Relaxed surfaces of Pt2LiCu3 (Pmmm)

Miller indices refer to the conventional cell with roughly a = 3.8 Å, b = 3.8 Å, c = 11.0 Å. A slab's termination, or an adsorbate's site, needn't be the most stable one. Unless it was free, the lattice is the bulk crystal's, which may come from another functional.

A (113) slab (24 Cu, 8 Li and 16 Pt atoms), relaxed in RPBE:
48
Lattice="5.4306 0 0 2.6721 13.7604 0 0 0 20.8374" pbc="T T F"
Li 4.086 6.587 6.948
Li 6.794 11.179 6.916
Pt 2.735 8.889 7.083
Pt 5.439 8.891 7.118
Cu 1.408 1.987 7.212
Cu 4.081 1.985 7.235
Cu 5.473 4.23 7.224
Cu 1.4 6.536 7.154
Cu 4.046 11.175 7.175
Cu 5.417 13.543 7.222
Pt 2.712 4.238 7.267
Pt 2.728 13.499 7.263
Cu 4.107 4.998 9.312
Pt 2.747 7.316 9.333
Pt 5.451 7.299 9.309
Li 4.086 9.582 9.272
Cu 6.819 9.64 9.274
Cu 2.72 11.905 9.318
Pt 5.457 11.899 9.28
Cu 1.414 0.434 9.387
Cu 4.098 0.441 9.37
Cu 2.749 2.693 9.399
Pt 5.468 2.705 9.393
Li 1.397 5.023 9.368
Pt 2.721 10.35 11.445
Cu 5.44 10.361 11.438
Cu 5.469 1.15 11.519
Pt 5.442 5.738 11.504
Pt 2.738 5.755 11.528
Li 6.792 8.031 11.469
Cu 4.082 8.056 11.525
Cu 4.091 12.614 11.468
Cu 6.775 12.621 11.45
Pt 2.733 1.155 11.558
Cu 1.371 3.415 11.563
Li 4.103 3.473 11.565
Cu 2.716 8.825 13.613
Pt 5.477 8.817 13.571
Cu 4.109 11.069 13.603
Cu 6.781 11.068 13.626
Pt 2.703 13.316 13.574
Cu 5.444 13.272 13.615
Cu 4.143 1.879 13.663
Pt 2.75 4.164 13.719
Cu 1.359 6.519 13.683
Pt 5.454 4.165 13.754
Li 1.395 1.876 13.922
Li 4.103 6.468 13.89

A (113) slab with H added as an adsorbate (24 Cu, 1 H, 8 Li and 16 Pt atoms), relaxed in RPBE with the first 24 atoms held:
49
Lattice="5.4306 0 0 2.6721 13.7604 0 0 0 20.8374" pbc="T T F"
Li 4.086 6.587 5.698
Li 6.794 11.179 5.666
Pt 2.735 8.889 5.833
Cu 1.4 6.536 5.904
Pt 5.439 8.891 5.868
Cu 4.046 11.175 5.925
Cu 1.408 1.987 5.962
Cu 4.081 1.985 5.985
Pt 2.712 4.238 6.017
Cu 5.473 4.23 5.974
Pt 2.728 13.499 6.013
Cu 5.417 13.543 5.972
Li 4.086 9.582 8.022
Cu 6.819 9.64 8.024
Pt 5.457 11.899 8.03
Cu 1.414 0.434 8.137
Cu 4.098 0.441 8.12
Cu 2.749 2.693 8.149
Pt 5.468 2.705 8.143
Li 1.397 5.023 8.118
Cu 4.107 4.998 8.062
Pt 2.747 7.316 8.083
Pt 5.451 7.299 8.059
Cu 2.72 11.905 8.068
Pt 5.442 5.743 10.248
Li 6.787 8.047 10.221
Pt 2.715 10.351 10.199
Cu 5.431 10.362 10.192
Cu 4.094 12.611 10.215
Cu 6.769 12.617 10.197
Pt 2.732 1.156 10.308
Cu 5.469 1.151 10.274
Cu 1.368 3.41 10.316
Li 4.1 3.48 10.333
Pt 2.729 5.762 10.279
Cu 4.078 8.057 10.282
Pt 5.465 8.817 12.326
Pt 2.697 13.297 12.317
Cu 4.142 1.855 12.41
Cu 1.36 6.543 12.426
Cu 2.708 8.828 12.369
Cu 4.102 11.066 12.359
Cu 6.772 11.059 12.383
Cu 5.441 13.263 12.361
Pt 2.717 4.145 12.503
Pt 5.503 4.15 12.535
Li 4.102 6.447 12.63
Li 1.396 1.831 12.685
H 4.103 4.301 13.581

A (113) slab with H added as an adsorbate (24 Cu, 1 H, 8 Li and 16 Pt atoms), relaxed in RPBE with the first 24 atoms held:
49
Lattice="5.4306 0 0 2.6721 13.7604 0 0 0 20.8374" pbc="T T F"
Li 4.086 6.587 5.698
Li 6.794 11.179 5.666
Pt 2.735 8.889 5.833
Cu 1.4 6.536 5.904
Pt 5.439 8.891 5.868
Cu 4.046 11.175 5.925
Cu 1.408 1.987 5.962
Cu 4.081 1.985 5.985
Pt 2.712 4.238 6.017
Cu 5.473 4.23 5.974
Pt 2.728 13.499 6.013
Cu 5.417 13.543 5.972
Li 4.086 9.582 8.022
Cu 6.819 9.64 8.024
Pt 5.457 11.899 8.03
Cu 1.414 0.434 8.137
Cu 4.098 0.441 8.12
Cu 2.749 2.693 8.149
Pt 5.468 2.705 8.143
Li 1.397 5.023 8.118
Cu 4.107 4.998 8.062
Pt 2.747 7.316 8.083
Pt 5.451 7.299 8.059
Cu 2.72 11.905 8.068
Pt 5.441 5.737 10.24
Li 6.781 8.044 10.237
Pt 2.722 10.35 10.197
Cu 5.444 10.367 10.206
Cu 4.095 12.619 10.208
Cu 6.777 12.625 10.198
Pt 2.725 1.156 10.308
Cu 5.465 1.153 10.268
Cu 1.375 3.419 10.3
Li 4.101 3.47 10.3
Pt 2.733 5.784 10.291
Cu 4.089 8.072 10.287
Cu 4.134 11.075 12.327
Pt 2.716 13.312 12.317
Cu 4.133 1.862 12.413
Pt 2.753 4.169 12.446
Cu 2.727 8.848 12.36
Pt 5.481 8.816 12.398
Cu 6.779 11.082 12.361
Cu 5.455 13.279 12.365
Pt 5.449 4.132 12.485
Cu 1.36 6.486 12.464
Li 1.395 1.867 12.671
Li 4.136 6.472 12.668
H 5.863 7.588 13.484

A (113) slab with H added as an adsorbate (24 Cu, 1 H, 8 Li and 16 Pt atoms), relaxed in RPBE with the first 24 atoms held:
49
Lattice="5.4306 0 0 2.6721 13.7604 0 0 0 20.8374" pbc="T T F"
Li 4.086 6.587 5.698
Li 6.794 11.179 5.666
Pt 2.735 8.889 5.833
Cu 1.4 6.536 5.904
Pt 5.439 8.891 5.868
Cu 4.046 11.175 5.925
Cu 1.408 1.987 5.962
Cu 4.081 1.985 5.985
Pt 2.712 4.238 6.017
Cu 5.473 4.23 5.974
Pt 2.728 13.499 6.013
Cu 5.417 13.543 5.972
Li 4.086 9.582 8.022
Cu 6.819 9.64 8.024
Pt 5.457 11.899 8.03
Cu 1.414 0.434 8.137
Cu 4.098 0.441 8.12
Cu 2.749 2.693 8.149
Pt 5.468 2.705 8.143
Li 1.397 5.023 8.118
Cu 4.107 4.998 8.062
Pt 2.747 7.316 8.083
Pt 5.451 7.299 8.059
Cu 2.72 11.905 8.068
Li 6.778 8.045 10.235
Pt 2.725 10.344 10.199
Cu 5.441 10.363 10.199
Cu 4.096 12.616 10.211
Cu 6.777 12.617 10.198
Pt 2.729 1.156 10.31
Cu 5.468 1.151 10.266
Cu 1.372 3.415 10.301
Li 4.107 3.467 10.3
Pt 5.444 5.742 10.251
Pt 2.737 5.77 10.273
Cu 4.078 8.064 10.294
Cu 4.111 11.071 12.335
Pt 2.713 13.313 12.315
Cu 4.139 1.863 12.415
Pt 2.756 4.157 12.439
Cu 2.736 8.839 12.393
Pt 5.468 8.826 12.388
Cu 6.778 11.09 12.37
Cu 5.451 13.275 12.363
Pt 5.455 4.145 12.499
Cu 1.375 6.483 12.455
Li 4.125 6.458 12.643
Li 1.397 1.863 12.67
H 6.714 8.053 13.318

A (113) slab with H added as an adsorbate (24 Cu, 1 H, 8 Li and 16 Pt atoms), relaxed in RPBE with the first 24 atoms held:
49
Lattice="5.4306 0 0 2.6721 13.7604 0 0 0 20.8374" pbc="T T F"
Li 4.086 6.587 5.698
Li 6.794 11.179 5.666
Pt 2.735 8.889 5.833
Cu 1.4 6.536 5.904
Pt 5.439 8.891 5.868
Cu 4.046 11.175 5.925
Cu 1.408 1.987 5.962
Cu 4.081 1.985 5.985
Pt 2.712 4.238 6.017
Cu 5.473 4.23 5.974
Pt 2.728 13.499 6.013
Cu 5.417 13.543 5.972
Li 4.086 9.582 8.022
Cu 6.819 9.64 8.024
Pt 5.457 11.899 8.03
Cu 1.414 0.434 8.137
Cu 4.098 0.441 8.12
Cu 2.749 2.693 8.149
Pt 5.468 2.705 8.143
Li 1.397 5.023 8.118
Cu 4.107 4.998 8.062
Pt 2.747 7.316 8.083
Pt 5.451 7.299 8.059
Cu 2.72 11.905 8.068
Pt 5.441 5.747 10.248
Li 6.785 8.046 10.221
Pt 2.714 10.363 10.192
Cu 5.428 10.37 10.19
Cu 4.08 12.624 10.214
Cu 6.763 12.624 10.236
Cu 5.474 1.145 10.272
Pt 2.751 1.155 10.305
Cu 1.372 3.41 10.308
Li 4.106 3.479 10.304
Pt 2.731 5.769 10.271
Cu 4.079 8.067 10.276
Pt 5.466 8.817 12.324
Cu 4.093 11.058 12.346
Cu 4.146 1.9 12.408
Pt 2.75 4.177 12.449
Cu 1.357 6.534 12.435
Cu 2.703 8.827 12.36
Cu 6.771 11.066 12.358
Pt 2.705 13.33 12.391
Cu 5.47 13.293 12.409
Pt 5.452 4.185 12.504
Li 4.098 6.486 12.642
Li 1.397 1.871 12.702
H 4.012 13.586 13.415

A (113) slab with OH added as an adsorbate (24 Cu, 1 H, 8 Li, 1 O and 16 Pt atoms), relaxed in RPBE with the first 24 atoms held:
50
Lattice="5.4306 0 0 2.6721 13.7604 0 0 0 20.8374" pbc="T T F"
Li 4.086 6.587 5.698
Li 6.794 11.179 5.666
Pt 2.735 8.889 5.833
Cu 1.4 6.536 5.904
Pt 5.439 8.891 5.868
Cu 4.046 11.175 5.925
Cu 1.408 1.987 5.962
Cu 4.081 1.985 5.985
Pt 2.712 4.238 6.017
Cu 5.473 4.23 5.974
Pt 2.728 13.499 6.013
Cu 5.417 13.543 5.972
Li 4.086 9.582 8.022
Cu 6.819 9.64 8.024
Pt 5.457 11.899 8.03
Cu 1.414 0.434 8.137
Cu 4.098 0.441 8.12
Cu 2.749 2.693 8.149
Pt 5.468 2.705 8.143
Li 1.397 5.023 8.118
Cu 4.107 4.998 8.062
Pt 2.747 7.316 8.083
Pt 5.451 7.299 8.059
Cu 2.72 11.905 8.068
Li 6.795 8.042 10.212
Pt 2.703 10.339 10.233
Cu 5.428 10.379 10.163
Cu 4.086 12.615 10.21
Cu 6.773 12.625 10.197
Cu 5.463 1.148 10.265
Pt 2.724 1.159 10.309
Cu 1.352 3.419 10.282
Li 4.116 3.469 10.29
Pt 2.731 5.75 10.261
Pt 5.438 5.785 10.316
Cu 4.057 8.06 10.262
Pt 5.467 8.869 12.243
Pt 2.706 13.314 12.32
Cu 4.139 1.84 12.419
Pt 2.737 4.066 12.395
Cu 2.738 8.892 12.413
Cu 4.122 11.108 12.357
Cu 6.763 11.101 12.377
Cu 5.446 13.286 12.368
Pt 5.433 4.131 12.503
Cu 1.339 6.459 12.484
Li 1.377 1.844 12.678
Li 4.063 6.443 12.919
O 2.657 7.363 13.753
H 2.285 7.617 14.61

A (113) slab with OH added as an adsorbate (24 Cu, 1 H, 8 Li, 1 O and 16 Pt atoms), relaxed in RPBE with the first 24 atoms held:
50
Lattice="5.4306 0 0 2.6721 13.7604 0 0 0 20.8374" pbc="T T F"
Li 4.086 6.587 5.698
Li 6.794 11.179 5.666
Pt 2.735 8.889 5.833
Cu 1.4 6.536 5.904
Pt 5.439 8.891 5.868
Cu 4.046 11.175 5.925
Cu 1.408 1.987 5.962
Cu 4.081 1.985 5.985
Pt 2.712 4.238 6.017
Cu 5.473 4.23 5.974
Pt 2.728 13.499 6.013
Cu 5.417 13.543 5.972
Li 4.086 9.582 8.022
Cu 6.819 9.64 8.024
Pt 5.457 11.899 8.03
Cu 1.414 0.434 8.137
Cu 4.098 0.441 8.12
Cu 2.749 2.693 8.149
Pt 5.468 2.705 8.143
Li 1.397 5.023 8.118
Cu 4.107 4.998 8.062
Pt 2.747 7.316 8.083
Pt 5.451 7.299 8.059
Cu 2.72 11.905 8.068
Pt 2.734 5.759 10.246
Li 6.788 8.032 10.218
Pt 2.721 10.342 10.193
Cu 5.438 10.346 10.184
Cu 4.105 12.604 10.197
Cu 6.765 12.609 10.184
Cu 5.478 1.135 10.28
Cu 1.364 3.402 10.294
Li 4.125 3.454 10.312
Pt 5.435 5.736 10.289
Cu 4.085 8.053 10.269
Pt 2.743 1.167 10.367
Pt 5.468 8.786 12.322
Pt 2.707 13.212 12.282
Pt 2.76 4.161 12.385
Cu 1.369 6.523 12.43
Cu 2.71 8.792 12.357
Cu 4.115 11.017 12.351
Cu 6.766 11.015 12.377
Cu 5.436 13.214 12.355
Cu 4.1 1.77 12.478
Pt 5.472 4.218 12.502
Li 4.098 6.457 12.628
Li 1.365 1.808 12.988
O 5.339 2.445 13.954
H 4.885 2.713 14.765
